Relaxed structures from a DFT study of a free-standing (110) film of 5 cation layers cut from tetragonal (P42/nmc) Hf0.5Zr0.5O2; indexed on a 3.6 × 3.6 × 5.2 Å cell, Hf and Zr in alternate planes, bare

They can include metastable forms, forms that only their symmetry keeps from distorting, and reference structures, such as a clean host or a free molecule. Many lattices were held, and may come from another functional. Learned potentials proposed many of the starting structures, and made any amorphous part.

A film (5 Hf, 20 O and 5 Zr atoms), relaxed in r2SCAN+rVV10:
30
Lattice="5.0625 0 0 0 5.1806 0 0 0 26.6" pbc="T T F"
O 1.239 1.603 7.023
O 3.784 4.041 7.169
Zr 2.5 0.318 7.88
Hf 5.05 2.811 8.102
O 1.288 4.206 8.77
O 3.909 1.304 8.973
O 1.404 1.508 9.641
O 4.08 3.717 9.859
Zr 0.336 5.173 10.534
Hf 2.841 2.429 10.788
O 1.527 3.847 11.493
O 3.981 0.97 11.705
O 1.442 1.126 12.237
O 3.832 3.459 12.478
Hf 5.06 2.081 13.3
Zr 2.528 4.792 13.301
O 1.224 3.459 14.122
O 3.615 1.127 14.364
O 1.076 0.97 14.894
O 3.529 3.848 15.108
Hf 2.216 2.429 15.813
Zr 4.721 5.174 16.067
O 0.976 3.717 16.741
O 3.654 1.51 16.959
O 1.148 1.303 17.627
O 3.769 4.207 17.83
Hf 0.004 2.809 18.496
Zr 2.555 0.316 18.72
O 1.271 4.039 19.432
O 3.816 1.601 19.577

A film (5 Hf, 20 O and 5 Zr atoms), relaxed in r2SCAN+rVV10:
30
Lattice="5.0625 0 0 0 5.1806 0 0 0 26.7" pbc="T T F"
O 2.076 4.051 7.011
O 4.424 1.536 7.288
Hf 0.86 2.796 7.946
Zr 3.227 0.162 8.116
O 4.665 4.071 8.711
O 1.67 1.268 9.062
O 1.987 3.778 9.613
O 4.004 0.985 10.035
Zr 0.53 4.946 10.522
Hf 2.794 2.347 10.879
O 4.372 3.566 11.345
O 1.249 1.269 11.822
O 1.676 3.88 12.22
O 3.612 1.572 12.715
Hf 0.159 2.777 13.16
Zr 2.388 0.19 13.539
O 3.998 4.151 13.98
O 0.852 1.305 14.488
O 1.283 3.821 14.887
O 3.2 0.963 15.375
Zr 4.785 4.915 15.84
Hf 1.971 2.333 16.189
O 3.586 3.517 16.657
O 0.512 1.196 17.1
O 0.875 3.818 17.638
O 2.906 1.458 17.991
Hf 4.384 2.699 18.532
Zr 1.686 0.164 18.804
O 3.234 4.084 19.396
O 0.454 1.458 19.689

A film (5 Hf, 20 O and 5 Zr atoms), relaxed in r2SCAN+rVV10:
30
Lattice="5.0625 0 0 0 5.1806 0 0 0 26.5" pbc="T T F"
O 4.037 3.438 7.017
O 1.355 0.876 7.24
Zr 2.812 4.744 7.923
Hf 0.146 2.197 8.145
O 1.52 3.516 8.821
O 3.765 1.023 9.042
O 3.964 3.642 9.557
O 1.168 1.135 9.938
Hf 2.493 2.607 10.541
Zr 4.857 5.093 10.799
O 0.833 3.35 11.465
O 3.582 1.38 11.813
O 3.368 3.972 12.023
O 0.717 0.498 12.612
Hf 4.939 2.535 13.086
Zr 2.566 0.143 13.409
O 1.727 2.315 13.89
O 4.164 3.908 14.452
O 3.905 1.329 14.662
O 1.704 4.634 15.143
Hf 2.632 2.753 15.683
Zr 5.014 0.08 15.992
O 0.988 1.893 16.508
O 3.683 4.008 16.951
O 3.701 1.394 17.436
O 1.068 4.324 17.707
Hf 5.042 2.735 18.341
Zr 2.613 0.056 18.568
O 1.284 1.523 19.234
O 3.8 3.928 19.483
